Relaxed structures: R-3m LiRhO2(0001) on Pnma YCrO3(110)

6 cells of LiRhO2(0001) on 1 of YCrO3(110), with [10-10] along [001]; the film is strained by +2.6% and −0.5% in the plane and −0.8% along its normal. The learned potential PET-MAD placed the film on the substrate, for up to three pairs of terminations. DFT then relaxed up to 6 Å on each side of the interface, with the rest of the substrate held and the rest of the film rigid, and the same atoms of each slab alone.

The interface (18 Cr, 24 Li, 102 O, 24 Rh and 18 Y atoms), relaxed in r2SCAN+rVV10:
186
Lattice="5.2268 0 0 0 9.3357 0 0 0 53.76" pbc="T T F"
O 2.012 0.213 7.484
Y 2.701 2.311 7.452
O 4.929 2.244 7.567
O 3.347 4.389 7.926
Cr 5.004 3.826 8.64
Cr 2.569 8.397 8.739
O 1.651 2.712 9.288
Y 0.214 0.904 9.377
O 0.524 5.33 9.425
O 3.489 7.09 9.646
O 3.304 0.484 9.848
O 0.995 8.165 9.759
Y 2.624 5.008 9.93
O 4.256 3.02 10.224
Cr 5.185 6.779 10.632
Cr 2.661 2.093 10.879
O 1.068 1.116 11.453
Y 2.512 8.466 11.648
O 2.072 3.731 11.775
O 4.188 5.478 11.844
O 1.552 6.435 11.894
O 4.674 8.172 12.048
Y 5.143 3.454 12.229
O 3.653 1.46 12.42
Cr 0 0.481 13.013
Cr 2.613 5.148 13.013
O 1.606 8.839 13.655
Y 0.095 6.888 13.823
O 0.557 2.113 13.969
O 3.621 3.832 14.115
O 1.008 4.828 14.138
O 3.171 6.548 14.285
Y 2.709 1.773 14.431
O 4.219 9.158 14.598
Cr 0 3.512 15.24
Cr 2.613 8.18 15.24
O 1.008 7.203 15.882
Y 2.518 5.252 16.05
O 2.056 0.477 16.196
O 4.219 2.196 16.343
O 1.606 3.192 16.365
O 4.67 4.912 16.512
Y 5.132 0.137 16.658
O 3.621 7.522 16.826
Cr 2.613 1.876 17.467
Cr 0 6.544 17.467
O 1.606 5.567 18.109
Y 0.095 3.616 18.277
O 0.557 8.176 18.423
O 3.621 0.56 18.57
O 1.008 1.556 18.592
O 3.171 3.276 18.739
Y 2.709 7.837 18.885
O 4.219 5.886 19.053
Cr 0 0.24 19.695
Cr 2.613 4.908 19.695
O 1.008 3.931 20.336
Y 2.518 1.98 20.504
O 2.056 6.54 20.65
O 4.219 8.26 20.797
O 1.606 9.256 20.819
O 4.67 1.64 20.966
Y 5.132 6.201 21.112
O 3.621 4.25 21.28
Cr 5.22 3.274 21.921
Cr 2.615 7.931 21.934
O 1.585 2.3 22.559
Y 0.073 0.303 22.677
O 0.543 4.905 22.877
O 3.663 6.643 23.024
O 1.028 7.609 23.073
O 3.151 0.012 23.18
Y 2.692 4.606 23.299
O 4.167 2.591 23.459
Cr 2.597 1.63 24.116
Cr 0.048 6.296 24.232
O 0.96 0.725 24.701
Y 2.576 8.026 24.988
O 2.007 3.291 25.13
O 4.22 4.901 25.134
O 1.72 5.951 25.255
Y 5.054 2.8 25.505
O 4.69 7.666 25.478
O 3.6 0.911 25.705
Cr 2.771 4.613 26.228
Cr 0.114 9.292 26.179
O 1.677 8.562 26.964
O 3.662 3.336 27.214
O 0.516 1.572 27.278
Y 2.614 1.402 27.772
Li 1.145 7.055 27.906
Li 5.044 3.25 28.531
Li 0.119 0.298 28.774
O 1.686 3.252 29.534
O 1.728 6.419 29.548
O 4.394 8.07 29.538
O 1.759 0.262 29.628
O 4.272 1.725 29.579
O 4.37 4.837 29.566
Rh 3.512 6.427 30.533
Rh 3.46 3.336 30.611
Rh 0.878 4.877 30.582
Rh 0.903 7.969 30.618
Rh 3.493 0.188 30.686
Rh 0.858 1.775 30.678
O 2.674 4.912 31.638
O 0.038 6.431 31.632
O 0.034 0.179 31.728
O 2.598 1.776 31.722
O 5.215 3.34 31.689
O 2.668 7.937 31.682
Li 1.708 3.326 32.943
Li 4.346 4.883 32.906
Li 1.768 6.43 32.903
Li 4.344 7.967 32.93
Li 1.694 0.206 32.963
Li 4.31 1.792 32.956
O 3.419 0.212 34.182
O 0.806 1.768 34.182
O 3.419 3.324 34.182
O 0.806 4.88 34.182
O 3.419 6.436 34.182
O 0.806 7.992 34.182
Rh 5.184 0.212 35.25
Rh 2.57 1.768 35.25
Rh 5.184 3.324 35.25
Rh 2.57 4.88 35.25
Rh 5.184 6.436 35.25
Rh 2.57 7.992 35.25
O 1.72 0.212 36.318
O 4.333 1.768 36.318
O 1.72 3.324 36.318
O 4.333 4.88 36.318
O 1.72 6.436 36.318
O 4.333 7.992 36.318
Li 3.441 0.212 37.559
Li 0.828 1.768 37.559
Li 3.441 3.324 37.559
Li 0.828 4.88 37.559
Li 3.441 6.436 37.559
Li 0.828 7.992 37.559
O 5.162 0.212 38.8
O 2.548 1.768 38.8
O 5.162 3.324 38.8
O 2.548 4.88 38.8
O 5.162 6.436 38.8
O 2.548 7.992 38.8
Rh 1.699 0.212 39.868
Rh 4.312 1.768 39.868
Rh 1.699 3.324 39.868
Rh 4.312 4.88 39.868
Rh 1.699 6.436 39.868
Rh 4.312 7.992 39.868
O 3.462 0.212 40.937
O 0.849 1.768 40.937
O 3.462 3.324 40.937
O 0.849 4.88 40.937
O 3.462 6.436 40.937
O 0.849 7.992 40.937
Li 2.559 1.773 42.148
Li 2.559 4.885 42.148
Li 2.559 7.997 42.148
Li 5.16 0.21 42.168
Li 5.16 3.321 42.168
Li 5.16 6.433 42.168
O 1.614 0.212 43.408
O 4.293 1.77 43.379
O 1.614 3.324 43.408
O 4.293 4.882 43.379
O 1.614 6.436 43.408
O 4.293 7.994 43.379
Rh 3.401 0.214 44.425
Rh 3.401 3.326 44.425
Rh 3.401 6.438 44.425
Rh 0.807 1.769 44.495
Rh 0.807 4.881 44.495
Rh 0.807 7.993 44.495
O 2.593 1.769 45.497
O 2.593 4.881 45.497
O 2.593 7.993 45.497
O 5.122 0.212 45.572
O 5.122 3.324 45.572
O 5.122 6.436 45.572
Li 4.262 1.77 46.337
Li 4.262 4.882 46.337
Li 4.262 7.994 46.337

The strained slab of R-3m LiRhO2(0001) alone (24 Li, 48 O and 24 Rh atoms), relaxed in r2SCAN+rVV10:
96
Lattice="5.2268 0 0 0 9.3357 0 0 0 30.72" pbc="T T F"
Li 5.176 0.232 6.552
Li 5.176 3.345 6.551
Li 5.176 6.456 6.552
O 4.329 1.788 7.336
O 4.329 4.9 7.336
O 4.329 8.012 7.337
O 1.637 0.232 7.404
O 1.636 3.344 7.404
O 1.637 6.456 7.404
Rh 3.42 0.233 8.408
Rh 3.42 3.344 8.408
Rh 3.42 6.456 8.408
Rh 0.828 1.788 8.458
Rh 0.828 4.9 8.458
Rh 0.828 8.012 8.458
O 5.17 0.232 9.509
O 2.608 1.788 9.485
O 5.17 3.344 9.508
O 2.608 4.9 9.485
O 5.17 6.456 9.509
O 2.608 8.012 9.486
Li 4.289 1.797 10.726
Li 4.287 4.909 10.727
Li 4.287 8.021 10.727
Li 1.652 0.241 10.754
Li 1.655 3.357 10.753
Li 1.651 6.468 10.754
O 3.372 0.231 11.984
O 0.758 1.787 11.984
O 3.372 3.343 11.984
O 0.758 4.899 11.984
O 3.372 6.455 11.984
O 0.758 8.011 11.984
Rh 5.136 0.231 13.052
Rh 2.522 1.787 13.052
Rh 5.136 3.343 13.052
Rh 2.522 4.899 13.052
Rh 5.136 6.455 13.052
Rh 2.522 8.011 13.052
O 1.672 0.231 14.12
O 4.285 1.787 14.12
O 1.672 3.343 14.12
O 4.285 4.899 14.12
O 1.672 6.455 14.12
O 4.285 8.011 14.12
Li 3.393 0.231 15.361
Li 0.78 1.787 15.361
Li 3.393 3.343 15.361
Li 0.78 4.899 15.361
Li 3.393 6.455 15.361
Li 0.78 8.011 15.361
O 5.114 0.231 16.602
O 2.5 1.787 16.602
O 5.114 3.343 16.602
O 2.5 4.899 16.602
O 5.114 6.455 16.602
O 2.5 8.011 16.602
Rh 1.651 0.231 17.67
Rh 4.264 1.787 17.67
Rh 1.651 3.343 17.67
Rh 4.264 4.899 17.67
Rh 1.651 6.455 17.67
Rh 4.264 8.011 17.67
O 3.414 0.231 18.739
O 0.801 1.787 18.739
O 3.414 3.343 18.739
O 0.801 4.899 18.739
O 3.414 6.455 18.739
O 0.801 8.011 18.739
Li 5.112 0.229 19.97
Li 2.511 1.792 19.95
Li 5.112 3.341 19.97
Li 2.511 4.904 19.95
Li 5.112 6.452 19.97
Li 2.511 8.016 19.95
O 1.566 0.231 21.21
O 4.245 1.789 21.18
O 1.566 3.343 21.21
O 4.245 4.901 21.18
O 1.566 6.455 21.21
O 4.245 8.013 21.18
Rh 3.353 0.233 22.227
Rh 3.353 3.345 22.227
Rh 3.353 6.457 22.227
Rh 0.759 1.788 22.297
Rh 0.759 4.9 22.297
Rh 0.759 8.012 22.297
O 2.545 1.788 23.299
O 2.545 4.9 23.299
O 2.545 8.012 23.299
O 5.074 0.231 23.374
O 5.074 3.343 23.374
O 5.074 6.455 23.374
Li 4.215 1.789 24.139
Li 4.215 4.901 24.139
Li 4.215 8.012 24.139

The interface (18 Cr, 24 Li, 102 O, 24 Rh and 18 Y atoms), relaxed in r2SCAN+rVV10:
186
Lattice="5.2268 0 0 0 9.3357 0 0 0 53.76" pbc="T T F"
O 2.078 7.225 7.315
O 4.452 8.883 7.719
O 4.149 4.808 7.85
Y 0.064 6.874 7.783
Cr 2.823 8.339 8.523
Cr 0.113 3.844 8.788
O 1.427 2.614 8.988
Y 0.035 0.773 9.355
O 0.78 5.459 9.538
O 3.722 7.095 9.739
O 1.074 8.145 9.733
O 3.078 0.525 9.775
Y 2.896 5.063 9.818
O 4.172 3.048 10.099
Cr 2.528 2.13 10.713
Cr 0.091 6.798 10.821
O 0.974 1.17 11.421
O 2.039 3.777 11.631
Y 2.527 8.548 11.588
O 4.239 5.434 11.853
O 1.613 6.509 11.986
O 4.68 8.199 12.057
Y 5.113 3.379 12.196
O 3.603 1.457 12.35
Cr 0 0.481 13.001
Cr 2.613 5.148 13.001
O 1.606 8.839 13.642
Y 0.095 6.888 13.81
O 0.557 2.113 13.956
O 3.621 3.832 14.103
O 1.008 4.828 14.125
O 3.171 6.548 14.272
Y 2.709 1.773 14.418
O 4.219 9.158 14.586
Cr 0 3.512 15.228
Cr 2.613 8.18 15.228
O 1.008 7.203 15.87
Y 2.518 5.252 16.037
O 2.056 0.477 16.183
O 4.219 2.196 16.33
O 1.606 3.192 16.352
O 4.67 4.912 16.5
Y 5.132 0.137 16.645
O 3.621 7.522 16.813
Cr 2.613 1.876 17.455
Cr 0 6.544 17.455
O 1.606 5.567 18.097
Y 0.095 3.616 18.265
O 0.557 8.176 18.41
O 3.621 0.56 18.557
O 1.008 1.556 18.58
O 3.171 3.276 18.727
Y 2.709 7.837 18.873
O 4.219 5.886 19.04
Cr 0 0.24 19.682
Cr 2.613 4.908 19.682
O 1.008 3.931 20.324
Y 2.518 1.98 20.492
O 2.056 6.54 20.638
O 4.219 8.26 20.785
O 1.606 9.256 20.807
O 4.67 1.64 20.954
Y 5.132 6.201 21.1
O 3.621 4.25 21.267
Cr 0.008 3.265 21.907
Cr 2.623 7.945 21.935
O 1.645 2.268 22.58
Y 0.123 0.375 22.726
O 0.527 4.901 22.839
O 3.626 6.623 22.973
O 0.994 7.658 23.062
Y 2.694 4.549 23.267
O 3.216 9.303 23.282
O 4.289 2.558 23.497
Cr 5.183 6.29 24.132
Cr 2.725 1.633 24.221
O 1.089 0.669 24.897
O 1.656 5.93 24.968
Y 2.455 7.968 25.015
O 2.116 3.243 25.068
O 4.172 4.919 25.07
Y -0.001 3.051 25.542
O 4.591 7.656 25.494
O 3.846 1.192 25.919
Cr 2.52 4.841 26.18
Cr 0.022 9.213 26.206
O 1.362 8.152 27.014
O 0.964 4.371 27.178
O 3.223 5.993 27.43
Y 0.104 6.281 27.786
Li 2.609 7.734 28.417
Li 2.838 1.503 28.528
Li 2.579 4.728 28.724
O 4.422 7.809 29.519
O 1.898 0.078 29.6
O 4.452 1.628 29.633
O 4.461 4.766 29.642
O 1.751 6.293 29.603
O 1.919 3.17 29.657
Rh 1.012 1.621 30.647
Rh 0.969 7.872 30.642
Rh 3.622 0.069 30.658
Rh 3.64 3.17 30.703
Rh 0.982 4.72 30.7
Rh 3.581 6.296 30.668
O 0.167 0.076 31.72
O 2.781 1.602 31.732
O 0.104 6.314 31.708
O 2.715 7.853 31.719
O 0.192 3.159 31.76
O 2.758 4.752 31.764
Li 1.874 0.068 32.967
Li 4.502 1.615 32.978
Li 1.86 3.173 32.988
Li 4.454 4.722 33.002
Li 1.883 6.297 32.983
Li 4.484 7.859 32.983
O 3.568 0.068 34.231
O 0.955 1.624 34.231
O 3.568 3.18 34.231
O 0.955 4.736 34.231
O 3.568 6.292 34.231
O 0.955 7.848 34.231
Rh 0.105 0.068 35.298
Rh 2.719 1.624 35.298
Rh 0.105 3.18 35.298
Rh 2.719 4.736 35.298
Rh 0.105 6.292 35.298
Rh 2.719 7.848 35.298
O 1.868 0.068 36.367
O 4.482 1.624 36.367
O 1.868 3.18 36.367
O 4.482 4.736 36.367
O 1.868 6.292 36.367
O 4.482 7.847 36.367
Li 3.59 0.068 37.608
Li 0.976 1.624 37.608
Li 3.59 3.179 37.608
Li 0.976 4.736 37.608
Li 3.59 6.291 37.608
Li 0.976 7.847 37.608
O 0.084 0.068 38.849
O 2.697 1.624 38.849
O 0.084 3.18 38.849
O 2.697 4.736 38.849
O 0.084 6.292 38.849
O 2.697 7.848 38.849
Rh 1.848 0.068 39.917
Rh 4.461 1.624 39.917
Rh 1.848 3.18 39.917
Rh 4.461 4.736 39.917
Rh 1.848 6.292 39.917
Rh 4.461 7.848 39.917
O 3.611 0.068 40.986
O 0.997 1.624 40.986
O 3.611 3.18 40.986
O 0.997 4.736 40.986
O 3.611 6.292 40.986
O 0.997 7.847 40.986
Li 0.094 0.073 42.197
Li 2.695 1.621 42.217
Li 0.094 3.185 42.197
Li 2.695 4.733 42.217
Li 0.094 6.297 42.197
Li 2.695 7.845 42.217
O 1.829 0.07 43.427
O 1.829 3.181 43.427
O 1.829 6.293 43.427
O 4.376 1.623 43.457
O 4.376 4.735 43.457
O 4.376 7.847 43.457
Rh 3.569 0.069 44.544
Rh 0.936 1.625 44.474
Rh 3.569 3.181 44.544
Rh 0.936 4.737 44.474
Rh 3.569 6.293 44.544
Rh 0.936 7.849 44.474
O 0.128 0.069 45.546
O 0.128 3.181 45.546
O 0.128 6.293 45.546
O 2.658 1.624 45.62
O 2.658 4.736 45.62
O 2.658 7.848 45.62
Li 1.798 0.069 46.386
Li 1.798 3.181 46.386
Li 1.798 6.293 46.386
